Relaxed structures from a DFT study of an adlayer of Cp on Co/Si-terminated CoSi(100)

They can include metastable forms and reference structures, such as a clean host or a free molecule. Learned potentials proposed many of the starting structures, and made any amorphous part.

A slab (C10Co48H10Si48), relaxed in rev-vdW-DF2 with the first 48 atoms held:
116
Lattice="12.4992 0 0 -3.1248 9.3744 0 0 0 25" pbc="T T F"
Co 0 2.219 6
Co 6.25 2.219 6
Co 3.125 5.344 6
Co 9.374 5.344 6
Co 0 8.469 6
Co 6.25 8.469 6
Si 0.983 0 6.055
Si 7.232 0 6.055
Si 4.107 3.125 6.055
Si 10.357 3.125 6.055
Si 0.983 6.25 6.055
Si 7.232 6.25 6.055
Si 4.687 0.58 6.874
Si 10.937 0.58 6.874
Co 2.468 1.562 6.929
Co 8.718 1.562 6.929
Si 1.562 3.704 6.874
Si 7.812 3.704 6.874
Co -0.657 4.687 6.929
Co 5.593 4.687 6.929
Si -1.562 6.829 6.874
Si 4.687 6.829 6.874
Co 2.468 7.812 6.929
Co 8.718 7.812 6.929
Co 4.687 2.468 8.21
Co 10.937 2.468 8.21
Co 1.562 5.593 8.21
Co 7.812 5.593 8.21
Co -1.562 8.718 8.21
Co 4.687 8.718 8.21
Si 0.58 1.562 8.264
Si 6.829 1.562 8.264
Si 3.704 4.687 8.264
Si 9.954 4.687 8.264
Si 0.58 7.812 8.264
Si 6.829 7.812 8.264
Co 5.344 0 9.139
Co 11.594 0 9.139
Si 3.125 0.983 9.084
Si 9.374 0.983 9.084
Co 2.219 3.125 9.139
Co 8.469 3.125 9.139
Si 0 4.107 9.084
Si 6.25 4.107 9.084
Co -0.906 6.25 9.139
Co 5.344 6.25 9.139
Si 3.125 7.232 9.084
Si 9.374 7.232 9.084
Co 0.017 2.218 10.424
Co 6.265 2.221 10.417
Co 3.139 5.349 10.425
Co 9.387 5.335 10.42
Co 0.016 8.473 10.421
Co 6.265 8.48 10.425
Si 0.987 0.002 10.489
Si 7.235 0.009 10.488
Si 4.108 3.115 10.498
Si 10.357 3.128 10.489
Si 7.23 6.234 10.488
Si 0.985 6.253 10.49
Si 4.697 0.557 11.337
Si 10.958 0.566 11.3
Co 2.483 1.534 11.328
Co 8.726 1.551 11.347
Si 1.569 3.704 11.298
Si 7.823 3.668 11.345
Co 5.599 4.649 11.325
Co -0.644 4.665 11.306
Si -1.559 6.81 11.297
Si 4.704 6.828 11.285
Co 2.48 7.811 11.323
Co 8.728 7.775 11.297
Co 4.718 2.446 12.6
Co 10.989 2.483 12.593
Co 1.608 5.633 12.604
Co 7.825 5.567 12.579
Co -1.524 8.722 12.582
Co 4.743 8.75 12.601
Si 0.614 1.547 12.843
Si 6.825 1.53 12.828
Si 0.59 7.818 12.807
Si 9.962 4.647 12.859
Si 3.743 4.655 12.86
Si 6.874 7.786 12.854
Co 2.202 3.099 13.381
Co -0.92 6.197 13.41
Co 5.335 6.221 13.358
Si 3.238 7.166 13.431
Si 9.455 7.162 13.445
Co 8.488 9.306 13.397
Si 9.511 0.9 13.463
Co 8.521 2.978 13.546
Si 0.092 4.084 13.457
Si 3.169 0.942 13.609
Si 6.286 4.054 13.582
Co 2.239 9.249 13.566
C 4.794 0.512 15.471
C 7.623 2.896 15.467
C 3.29 0.604 15.574
C 6.505 3.893 15.584
H 5.427 1.367 15.697
H 7.484 1.836 15.679
C 8.841 3.598 15.655
C 2.038 8.531 15.679
H 9.805 3.131 15.853
H 5.551 3.597 16.037
C 8.518 4.966 16.016
C 7.161 5.131 16.026
C 0.82 7.784 15.992
H 3.031 8.219 16.005
C -0.255 8.625 15.966
H 2.858 1.456 16.118
H -1.293 8.336 16.121
H 9.257 5.738 16.228
H 6.63 6.066 16.212
H 0.79 6.712 16.192

A slab (C15Co48H15Si48), relaxed in rev-vdW-DF2 with the first 48 atoms held:
126
Lattice="12.4992 0 0 -3.1248 9.3744 0 0 0 25" pbc="T T F"
Co 0 2.219 6
Co 6.25 2.219 6
Co 3.125 5.344 6
Co 9.374 5.344 6
Co 0 8.469 6
Co 6.25 8.469 6
Si 0.983 0 6.055
Si 7.232 0 6.055
Si 4.107 3.125 6.055
Si 10.357 3.125 6.055
Si 0.983 6.25 6.055
Si 7.232 6.25 6.055
Si 4.687 0.58 6.874
Si 10.937 0.58 6.874
Co 2.468 1.562 6.929
Co 8.718 1.562 6.929
Si 1.562 3.704 6.874
Si 7.812 3.704 6.874
Co -0.657 4.687 6.929
Co 5.593 4.687 6.929
Si -1.562 6.829 6.874
Si 4.687 6.829 6.874
Co 2.468 7.812 6.929
Co 8.718 7.812 6.929
Co 4.687 2.468 8.21
Co 10.937 2.468 8.21
Co 1.562 5.593 8.21
Co 7.812 5.593 8.21
Co -1.562 8.718 8.21
Co 4.687 8.718 8.21
Si 0.58 1.562 8.264
Si 6.829 1.562 8.264
Si 3.704 4.687 8.264
Si 9.954 4.687 8.264
Si 0.58 7.812 8.264
Si 6.829 7.812 8.264
Co 5.344 0 9.139
Co 11.594 0 9.139
Si 3.125 0.983 9.084
Si 9.374 0.983 9.084
Co 2.219 3.125 9.139
Co 8.469 3.125 9.139
Si 0 4.107 9.084
Si 6.25 4.107 9.084
Co -0.906 6.25 9.139
Co 5.344 6.25 9.139
Si 3.125 7.232 9.084
Si 9.374 7.232 9.084
Co 0.026 2.222 10.416
Co 6.266 2.22 10.419
Co 3.142 5.342 10.421
Co 9.384 5.352 10.42
Co 0.011 8.478 10.42
Co 6.27 8.473 10.424
Si 4.109 3.131 10.482
Si 10.361 3.127 10.47
Si 0.979 6.243 10.488
Si 7.233 6.248 10.504
Si -2.143 9.369 10.503
Si 4.115 9.371 10.49
Si 4.701 0.557 11.299
Si 10.972 0.559 11.31
Co 2.473 1.554 11.348
Co 8.731 1.56 11.315
Si 1.583 3.678 11.337
Si 7.82 3.678 11.331
Co -0.651 4.648 11.311
Co 5.598 4.652 11.325
Si -1.566 6.821 11.293
Si 4.697 6.822 11.295
Co 2.481 7.782 11.301
Co 8.727 7.788 11.374
Co 4.73 2.469 12.57
Co 10.99 2.489 12.564
Co 7.819 5.547 12.591
Co 1.58 5.573 12.573
Co -1.54 8.717 12.61
Co 4.751 8.75 12.608
Si 0.588 1.551 12.807
Si 6.848 1.568 12.799
Si 9.953 4.65 12.83
Si 3.709 4.647 12.853
Si 0.607 7.794 12.867
Si 6.883 7.773 12.873
Co -0.902 6.2 13.329
Si 9.491 0.921 13.41
Co 5.322 6.214 13.375
Si 3.217 7.179 13.442
Co 2.233 9.312 13.406
Si 3.246 0.9 13.461
Si 0.032 4.064 13.549
Co 8.482 9.329 13.534
Co 2.258 2.99 13.562
Co 8.506 2.989 13.561
Si 6.284 4.052 13.608
Si 9.448 7.091 13.621
C 7.945 3.64 15.448
C 9.349 8.76 15.414
C 1.297 2.92 15.469
H -2.171 9.231 15.462
C 8.368 2.296 15.647
C 6.436 3.677 15.57
C 0.158 3.89 15.558
C 9.186 7.279 15.599
C 11.237 0.015 15.694
H 1.165 1.864 15.694
C 2.494 3.654 15.674
H 8.564 4.51 15.66
H 11.146 1.072 15.941
H 3.464 3.215 15.894
C 7.182 1.505 15.982
H 9.367 2.035 15.991
C 6.079 2.304 15.966
H -0.807 3.566 15.965
C 2.134 5.015 16.016
C 0.77 5.145 16.007
H 5.061 1.957 16.139
H 5.979 4.499 16.138
H 9.988 6.736 16.118
C 7.813 7.139 16.115
H 7.186 0.433 16.181
H 2.848 5.81 16.227
H 0.216 6.069 16.18
C 7.193 8.352 16.154
H 7.346 6.19 16.368
H 6.152 8.522 16.43

A slab (C15Co48H15Si48), relaxed in rev-vdW-DF2 with the first 48 atoms held:
126
Lattice="12.4992 0 0 -3.1248 9.3744 0 0 0 25" pbc="T T F"
Co 0 2.219 6
Co 6.25 2.219 6
Co 3.125 5.344 6
Co 9.374 5.344 6
Co 0 8.469 6
Co 6.25 8.469 6
Si 0.983 0 6.055
Si 7.232 0 6.055
Si 4.107 3.125 6.055
Si 10.357 3.125 6.055
Si 0.983 6.25 6.055
Si 7.232 6.25 6.055
Si 4.687 0.58 6.874
Si 10.937 0.58 6.874
Co 2.468 1.562 6.929
Co 8.718 1.562 6.929
Si 1.562 3.704 6.874
Si 7.812 3.704 6.874
Co -0.657 4.687 6.929
Co 5.593 4.687 6.929
Si -1.562 6.829 6.874
Si 4.687 6.829 6.874
Co 2.468 7.812 6.929
Co 8.718 7.812 6.929
Co 4.687 2.468 8.21
Co 10.937 2.468 8.21
Co 1.562 5.593 8.21
Co 7.812 5.593 8.21
Co -1.562 8.718 8.21
Co 4.687 8.718 8.21
Si 0.58 1.562 8.264
Si 6.829 1.562 8.264
Si 3.704 4.687 8.264
Si 9.954 4.687 8.264
Si 0.58 7.812 8.264
Si 6.829 7.812 8.264
Co 5.344 0 9.139
Co 11.594 0 9.139
Si 3.125 0.983 9.084
Si 9.374 0.983 9.084
Co 2.219 3.125 9.139
Co 8.469 3.125 9.139
Si 0 4.107 9.084
Si 6.25 4.107 9.084
Co -0.906 6.25 9.139
Co 5.344 6.25 9.139
Si 3.125 7.232 9.084
Si 9.374 7.232 9.084
Co 0.019 2.224 10.414
Co 6.273 2.223 10.419
Co 9.394 5.338 10.415
Co 3.135 5.351 10.427
Co 0.02 8.474 10.422
Co 6.256 8.481 10.418
Si 0.988 -0.001 10.485
Si 7.232 -0.001 10.502
Si 4.112 3.131 10.481
Si 10.361 3.13 10.49
Si 0.984 6.235 10.507
Si 7.229 6.242 10.479
Si 4.732 0.566 11.317
Si 10.945 0.564 11.292
Co 2.486 1.561 11.316
Si 7.83 3.676 11.334
Co 5.598 4.649 11.316
Co -0.646 4.653 11.328
Si -1.56 6.821 11.287
Si 4.69 6.819 11.29
Co 8.729 7.778 11.288
Co 8.728 1.556 11.351
Si 1.576 3.674 11.358
Co 2.477 7.781 11.376
Co 4.749 2.505 12.583
Co 10.998 2.475 12.588
Co 1.576 5.545 12.613
Co 7.844 5.58 12.554
Co -1.512 8.746 12.599
Co 4.708 8.721 12.607
Si 6.847 1.538 12.843
Si 0.607 1.563 12.788
Si 9.972 4.652 12.847
Si 0.618 7.771 12.811
Si 3.694 4.644 12.892
Si 6.86 7.801 12.855
Co 5.371 6.198 13.319
Si 3.254 0.896 13.392
Co -0.935 6.231 13.37
Si 9.457 7.178 13.434
Co 8.479 9.31 13.376
Si 9.497 0.901 13.471
Co 8.52 3.001 13.543
Co 2.219 9.319 13.518
Co 2.276 2.913 13.608
Si 0.037 4.104 13.638
Si 6.314 4.088 13.552
Si 3.249 7.109 13.588
H 0.869 1.393 15.345
C 1.153 2.447 15.334
C 7.543 2.989 15.438
C 1.871 8.419 15.426
C 2.793 7.259 15.548
H 0.79 8.303 15.518
H 7.328 1.94 15.588
C 0.127 3.522 15.572
C 6.484 4.038 15.564
C 8.799 3.606 15.651
C 5.722 0.193 15.816
C 2.402 2.937 15.801
H 2.384 6.284 15.801
H 9.713 3.062 15.88
H -0.872 3.211 15.895
H 5.282 1.172 15.998
H 3.271 2.313 16.01
H 5.515 3.784 16.01
C 8.558 4.987 16.016
C 7.211 5.234 16.005
H 9.336 5.715 16.245
H 6.75 6.204 16.191
C 3.985 7.777 16.205
C 3.887 9.138 16.318
C 0.836 4.528 16.374
H 4.863 7.179 16.449
C 2.159 4.194 16.475
H 7.788 0.414 16.719
H 0.375 5.446 16.74
H 2.934 4.768 16.984

A slab (C15Co48H15Si48), relaxed in rev-vdW-DF2 with the first 48 atoms held:
126
Lattice="12.4992 0 0 -3.1248 9.3744 0 0 0 25" pbc="T T F"
Co 0 2.219 6
Co 6.25 2.219 6
Co 3.125 5.344 6
Co 9.374 5.344 6
Co 0 8.469 6
Co 6.25 8.469 6
Si 0.983 0 6.055
Si 7.232 0 6.055
Si 4.107 3.125 6.055
Si 10.357 3.125 6.055
Si 0.983 6.25 6.055
Si 7.232 6.25 6.055
Si 4.687 0.58 6.874
Si 10.937 0.58 6.874
Co 2.468 1.562 6.929
Co 8.718 1.562 6.929
Si 1.562 3.704 6.874
Si 7.812 3.704 6.874
Co -0.657 4.687 6.929
Co 5.593 4.687 6.929
Si -1.562 6.829 6.874
Si 4.687 6.829 6.874
Co 2.468 7.812 6.929
Co 8.718 7.812 6.929
Co 4.687 2.468 8.21
Co 10.937 2.468 8.21
Co 1.562 5.593 8.21
Co 7.812 5.593 8.21
Co -1.562 8.718 8.21
Co 4.687 8.718 8.21
Si 0.58 1.562 8.264
Si 6.829 1.562 8.264
Si 3.704 4.687 8.264
Si 9.954 4.687 8.264
Si 0.58 7.812 8.264
Si 6.829 7.812 8.264
Co 5.344 0 9.139
Co 11.594 0 9.139
Si 3.125 0.983 9.084
Si 9.374 0.983 9.084
Co 2.219 3.125 9.139
Co 8.469 3.125 9.139
Si 0 4.107 9.084
Si 6.25 4.107 9.084
Co -0.906 6.25 9.139
Co 5.344 6.25 9.139
Si 3.125 7.232 9.084
Si 9.374 7.232 9.084
Co 0.014 2.221 10.415
Co 6.257 2.211 10.428
Co 3.144 5.346 10.415
Co 9.385 5.347 10.421
Co 0.02 8.495 10.42
Co 6.273 8.47 10.419
Si 0.99 0.019 10.495
Si 7.235 0.009 10.485
Si 4.103 3.106 10.504
Si 10.352 3.109 10.498
Si 0.983 6.247 10.47
Si 7.239 6.247 10.494
Si 10.947 0.552 11.336
Co 8.727 1.525 11.331
Si 1.565 3.687 11.321
Si 7.814 3.689 11.301
Co 5.608 4.641 11.306
Co -0.662 4.652 11.311
Si -1.546 6.833 11.279
Si 4.717 6.803 11.284
Co 2.479 7.797 11.312
Co 8.742 7.81 11.325
Si 4.706 0.554 11.363
Co 2.468 1.562 11.37
Co 1.57 5.598 12.545
Co 4.697 2.437 12.631
Co 10.957 2.432 12.595
Co 7.857 5.616 12.608
Co 4.745 8.709 12.563
Co -1.485 8.763 12.604
Si 0.588 1.538 12.836
Si 3.722 4.645 12.826
Si 0.607 7.817 12.801
Si 6.857 7.811 12.816
Si 6.838 1.509 12.88
Si 9.985 4.648 12.858
Co -0.906 6.216 13.346
Co 8.448 3.073 13.382
Co 5.361 6.171 13.389
Si 3.255 7.098 13.4
Si 9.507 7.164 13.424
Co 2.202 3.103 13.504
Si 0.019 4.045 13.522
Si 6.335 4.037 13.462
Co 2.305 9.178 13.538
Si 9.419 0.918 13.633
Co 8.519 9.25 13.556
Si 3.179 0.975 13.69
C 1.337 8.79 15.345
C 11.123 0.536 15.442
H 1.132 7.725 15.408
C 1.368 3.165 15.496
C 3.383 0.415 15.65
C 9.616 0.537 15.596
C 0.114 3.966 15.579
C 2.443 4.082 15.629
C 8.466 8.58 15.641
C 5.707 0.026 15.662
H 11.711 1.426 15.651
H 1.395 2.106 15.749
H 3.495 3.832 15.723
H 3.516 8.865 15.8
C 1.905 5.378 15.938
H 2.418 0.042 16.019
H -0.822 3.54 15.953
C 0.53 5.305 15.967
C 7.31 7.763 16.014
H 9.484 8.341 15.953
C 6.185 8.531 16.014
H 2.512 6.26 16.138
H 9.163 1.352 16.177
H -0.168 6.119 16.174
H 7.353 6.694 16.225
H 5.188 8.155 16.233
C 5.43 1.292 16.312
C 4.079 1.473 16.391
H 6.191 1.97 16.699
H 3.583 2.302 16.885

A slab (C15Co48H15Si48), relaxed in rev-vdW-DF2 with the first 48 atoms held:
126
Lattice="12.4992 0 0 -3.1248 9.3744 0 0 0 25" pbc="T T F"
Co 0 2.219 6
Co 6.25 2.219 6
Co 3.125 5.344 6
Co 9.374 5.344 6
Co 0 8.469 6
Co 6.25 8.469 6
Si 0.983 0 6.055
Si 7.232 0 6.055
Si 4.107 3.125 6.055
Si 10.357 3.125 6.055
Si 0.983 6.25 6.055
Si 7.232 6.25 6.055
Si 4.687 0.58 6.874
Si 10.937 0.58 6.874
Co 2.468 1.562 6.929
Co 8.718 1.562 6.929
Si 1.562 3.704 6.874
Si 7.812 3.704 6.874
Co -0.657 4.687 6.929
Co 5.593 4.687 6.929
Si -1.562 6.829 6.874
Si 4.687 6.829 6.874
Co 2.468 7.812 6.929
Co 8.718 7.812 6.929
Co 4.687 2.468 8.21
Co 10.937 2.468 8.21
Co 1.562 5.593 8.21
Co 7.812 5.593 8.21
Co -1.562 8.718 8.21
Co 4.687 8.718 8.21
Si 0.58 1.562 8.264
Si 6.829 1.562 8.264
Si 3.704 4.687 8.264
Si 9.954 4.687 8.264
Si 0.58 7.812 8.264
Si 6.829 7.812 8.264
Co 5.344 0 9.139
Co 11.594 0 9.139
Si 3.125 0.983 9.084
Si 9.374 0.983 9.084
Co 2.219 3.125 9.139
Co 8.469 3.125 9.139
Si 0 4.107 9.084
Si 6.25 4.107 9.084
Co -0.906 6.25 9.139
Co 5.344 6.25 9.139
Si 3.125 7.232 9.084
Si 9.374 7.232 9.084
Co 0.023 2.223 10.419
Co 6.263 2.214 10.425
Co 3.144 5.344 10.416
Co 9.384 5.334 10.413
Co 0.013 8.491 10.419
Co 6.264 8.482 10.422
Si 0.991 0.015 10.502
Si 7.233 0.012 10.491
Si 4.108 3.103 10.508
Si 10.357 3.124 10.487
Si 0.982 6.243 10.473
Si 7.231 6.235 10.486
Si 10.958 0.564 11.297
Si 1.576 3.684 11.331
Si 7.821 3.665 11.343
Co 5.599 4.631 11.324
Co -0.657 4.655 11.311
Si -1.571 6.831 11.276
Si 4.709 6.821 11.274
Co 2.477 7.8 11.311
Co 8.732 7.78 11.292
Si 4.705 0.551 11.366
Co 2.484 1.56 11.375
Co 8.729 1.552 11.351
Co 4.724 2.432 12.637
Co 11 2.474 12.586
Co 1.571 5.592 12.556
Co 7.826 5.567 12.572
Co 4.743 8.738 12.593
Co -1.506 8.754 12.61
Si 0.621 1.558 12.848
Si 3.719 4.641 12.831
Si 9.954 4.649 12.838
Si 0.601 7.808 12.776
Si 6.831 1.512 12.869
Si 6.877 7.783 12.857
Co -0.934 6.226 13.331
Co 5.345 6.203 13.335
Si 3.247 7.1 13.393
Si 9.465 7.172 13.436
Co 8.487 9.308 13.392
Si 9.514 0.893 13.459
Co 8.528 2.971 13.543
Co 2.236 3.071 13.527
Si 0.03 4.088 13.543
Si 6.293 4.057 13.578
Co 2.285 9.171 13.579
Si 3.201 0.943 13.696
H 1.066 7.545 15.274
C 1.251 8.618 15.307
C 7.597 2.894 15.442
C 1.346 2.989 15.444
C 3.252 0.194 15.62
H 7.409 1.839 15.626
C 8.84 3.546 15.643
C 2.479 3.837 15.606
C 0.139 3.862 15.566
C 6.518 3.929 15.574
H 1.295 1.931 15.693
H 3.497 3.495 15.766
H -0.87 9.152 15.819
C 2.443 9.191 15.832
H 9.769 3.024 15.861
H -0.795 3.449 15.954
H 5.569 3.648 16.042
C 8.57 4.922 16.02
C 7.219 5.138 16.023
C 0.639 5.15 16.034
C 2.012 5.151 15.989
H 3.389 8.664 15.955
H 9.335 5.665 16.244
H 2.663 5.996 16.213
H 6.726 6.092 16.216
H -0.005 5.996 16.281
C 5.193 0.963 16.627
C 3.837 1.144 16.564
H 3.277 1.903 17.102
H 5.882 1.561 17.222

A slab (C20Co48H20Si48), relaxed in rev-vdW-DF2 with the first 48 atoms held:
136
Lattice="12.4992 0 0 -3.1248 9.3744 0 0 0 25" pbc="T T F"
Co 0 2.219 6
Co 6.25 2.219 6
Co 3.125 5.344 6
Co 9.374 5.344 6
Co 0 8.469 6
Co 6.25 8.469 6
Si 0.983 0 6.055
Si 7.232 0 6.055
Si 4.107 3.125 6.055
Si 10.357 3.125 6.055
Si 0.983 6.25 6.055
Si 7.232 6.25 6.055
Si 4.687 0.58 6.874
Si 10.937 0.58 6.874
Co 2.468 1.562 6.929
Co 8.718 1.562 6.929
Si 1.562 3.704 6.874
Si 7.812 3.704 6.874
Co -0.657 4.687 6.929
Co 5.593 4.687 6.929
Si -1.562 6.829 6.874
Si 4.687 6.829 6.874
Co 2.468 7.812 6.929
Co 8.718 7.812 6.929
Co 4.687 2.468 8.21
Co 10.937 2.468 8.21
Co 1.562 5.593 8.21
Co 7.812 5.593 8.21
Co -1.562 8.718 8.21
Co 4.687 8.718 8.21
Si 0.58 1.562 8.264
Si 6.829 1.562 8.264
Si 3.704 4.687 8.264
Si 9.954 4.687 8.264
Si 0.58 7.812 8.264
Si 6.829 7.812 8.264
Co 5.344 0 9.139
Co 11.594 0 9.139
Si 3.125 0.983 9.084
Si 9.374 0.983 9.084
Co 2.219 3.125 9.139
Co 8.469 3.125 9.139
Si 0 4.107 9.084
Si 6.25 4.107 9.084
Co -0.906 6.25 9.139
Co 5.344 6.25 9.139
Si 3.125 7.232 9.084
Si 9.374 7.232 9.084
Co 0.018 2.219 10.416
Co 6.264 2.213 10.419
Co 3.143 5.344 10.413
Co 9.387 5.348 10.413
Co 0.02 8.491 10.415
Co 6.272 8.486 10.426
Si 0.99 0.015 10.493
Si 7.239 0.011 10.494
Si 4.106 3.102 10.501
Si 10.353 3.111 10.492
Si 0.983 6.242 10.471
Si 7.236 6.246 10.489
Si 10.951 0.548 11.348
Si 1.568 3.679 11.326
Si 7.824 3.671 11.329
Co -0.658 4.646 11.305
Co 5.595 4.633 11.314
Si -1.557 6.825 11.276
Si 4.714 6.821 11.274
Co 2.483 7.798 11.309
Co 8.732 7.808 11.333
Si 4.705 0.545 11.361
Co 8.726 1.539 11.363
Co 2.479 1.556 11.37
Co 1.569 5.585 12.548
Co 4.713 2.421 12.618
Co 10.964 2.436 12.584
Co 7.825 5.578 12.569
Co -1.485 8.745 12.588
Co 4.757 8.731 12.594
Si 0.602 1.54 12.818
Si 3.713 4.639 12.818
Si 9.966 4.64 12.839
Si 0.61 7.803 12.781
Si 6.834 1.508 12.854
Si 6.88 7.802 12.876
Co -0.917 6.208 13.33
Co 5.348 6.198 13.33
Si 3.255 7.097 13.388
Si 9.492 7.138 13.441
Co 8.502 3.011 13.486
Co 2.23 3.063 13.519
Si 6.28 4.039 13.531
Si 0.021 4.061 13.546
Co 2.296 9.17 13.572
Co 8.562 9.248 13.562
Si 3.203 0.939 13.689
Si 9.451 0.877 13.668
H 1.062 7.556 15.261
C 1.266 8.624 15.297
C 11.215 0.724 15.394
H 11.703 1.691 15.41
C 7.566 2.856 15.363
C 1.377 3.047 15.464
C 6.416 3.796 15.515
C 3.285 0.217 15.617
C 9.732 0.598 15.63
H 7.438 1.793 15.551
C 8.754 3.617 15.56
C 0.185 3.942 15.593
C 2.524 3.876 15.589
H 1.33 1.992 15.728
H 3.537 3.516 15.739
H 9.741 3.213 15.768
C 8.701 8.883 15.787
H -0.831 9.179 15.845
C 2.468 9.172 15.822
H 5.475 3.428 15.928
H 3.403 8.625 15.935
H -0.742 3.575 16.044
C 7 5.041 15.995
C 8.367 4.951 15.963
C 0.717 5.229 16.023
C 2.088 5.205 15.959
H -2.734 8.757 15.98
H 9.261 1.406 16.198
H 9.087 5.74 16.168
H 6.403 5.927 16.195
H 2.757 6.039 16.171
H 0.088 6.082 16.28
C 6.46 8.663 16.275
C 7.675 8.062 16.401
C 5.24 0.941 16.632
C 3.89 1.154 16.566
H 5.51 8.261 16.628
H 7.874 7.13 16.914
H 3.345 1.923 17.107
H 5.943 1.517 17.233

A slab (C20Co48H20Si48), relaxed in rev-vdW-DF2 with the first 48 atoms held:
136
Lattice="12.4992 0 0 -3.1248 9.3744 0 0 0 25" pbc="T T F"
Co 0 2.219 6
Co 6.25 2.219 6
Co 3.125 5.344 6
Co 9.374 5.344 6
Co 0 8.469 6
Co 6.25 8.469 6
Si 0.983 0 6.055
Si 7.232 0 6.055
Si 4.107 3.125 6.055
Si 10.357 3.125 6.055
Si 0.983 6.25 6.055
Si 7.232 6.25 6.055
Si 4.687 0.58 6.874
Si 10.937 0.58 6.874
Co 2.468 1.562 6.929
Co 8.718 1.562 6.929
Si 1.562 3.704 6.874
Si 7.812 3.704 6.874
Co -0.657 4.687 6.929
Co 5.593 4.687 6.929
Si -1.562 6.829 6.874
Si 4.687 6.829 6.874
Co 2.468 7.812 6.929
Co 8.718 7.812 6.929
Co 4.687 2.468 8.21
Co 10.937 2.468 8.21
Co 1.562 5.593 8.21
Co 7.812 5.593 8.21
Co -1.562 8.718 8.21
Co 4.687 8.718 8.21
Si 0.58 1.562 8.264
Si 6.829 1.562 8.264
Si 3.704 4.687 8.264
Si 9.954 4.687 8.264
Si 0.58 7.812 8.264
Si 6.829 7.812 8.264
Co 5.344 0 9.139
Co 11.594 0 9.139
Si 3.125 0.983 9.084
Si 9.374 0.983 9.084
Co 2.219 3.125 9.139
Co 8.469 3.125 9.139
Si 0 4.107 9.084
Si 6.25 4.107 9.084
Co -0.906 6.25 9.139
Co 5.344 6.25 9.139
Si 3.125 7.232 9.084
Si 9.374 7.232 9.084
Co 0.019 2.222 10.417
Co 6.269 2.224 10.416
Co 9.395 5.349 10.421
Co 3.14 5.351 10.423
Co 0.021 8.476 10.414
Co 6.262 8.476 10.418
Si 4.111 3.131 10.482
Si 10.361 3.132 10.484
Si 0.985 6.236 10.497
Si 7.237 6.237 10.491
Si -2.138 9.371 10.48
Si 4.107 9.369 10.489
Si 4.722 0.561 11.321
Si 10.965 0.562 11.313
Co 2.48 1.56 11.317
Co 8.725 1.557 11.321
Si 7.83 3.674 11.346
Co 5.602 4.646 11.323
Co -0.649 4.65 11.326
Si -1.553 6.813 11.287
Si 4.694 6.812 11.289
Co 8.732 7.781 11.345
Si 1.575 3.672 11.353
Co 2.48 7.78 11.365
Co 4.741 2.497 12.58
Co 10.988 2.496 12.58
Co 1.589 5.553 12.588
Co 7.846 5.559 12.576
Co -1.518 8.737 12.578
Co 4.711 8.725 12.596
Si 0.583 1.534 12.788
Si 6.835 1.54 12.8
Si 0.613 7.788 12.791
Si 6.85 7.788 12.788
Si 3.706 4.651 12.883
Si 9.963 4.668 12.899
Co 5.376 6.201 13.336
Si 3.233 0.894 13.403
Si 9.481 0.895 13.404
Co -0.893 6.222 13.355
Si 9.515 7.181 13.543
Co 2.206 9.312 13.522
Co 8.453 9.29 13.481
Co 2.267 2.944 13.577
Co 8.525 2.96 13.561
Si 0.055 4.106 13.616
Si 6.32 4.093 13.598
Si 3.259 7.123 13.567
H 0.897 1.472 15.276
H 7.197 1.592 15.32
C 1.16 2.526 15.304
C 7.451 2.643 15.337
C 1.833 8.331 15.437
H 8.315 6.563 15.491
C 2.783 7.194 15.518
C 8.941 7.462 15.492
H 0.752 8.188 15.458
C 0.108 3.568 15.562
C 6.404 3.689 15.574
H 2.393 6.194 15.699
C 8.256 8.755 15.718
H 7.17 8.852 15.702
C 2.386 3.014 15.821
H -0.904 3.24 15.829
C 8.698 3.163 15.762
C 5.627 0.088 15.941
H 5.402 3.385 15.902
H 3.268 2.4 16
H 9.586 2.56 15.952
H 5.158 1.049 16.143
C 3.94 7.698 16.241
C 7.111 4.737 16.317
H -1.563 6.744 16.251
C -2.328 7.523 16.253
C 8.447 4.439 16.392
C 0.78 4.553 16.416
C 2.107 4.234 16.541
H 4.834 7.112 16.46
C 3.788 9.044 16.454
C 12.208 0.129 16.567
H 6.639 5.646 16.689
H 0.301 5.445 16.821
C -2.228 8.773 16.844
H 7.646 0.325 16.926
H 9.213 5.06 16.853
H 11.954 1.097 17
H 2.852 4.798 17.102
H -1.384 9.14 17.428
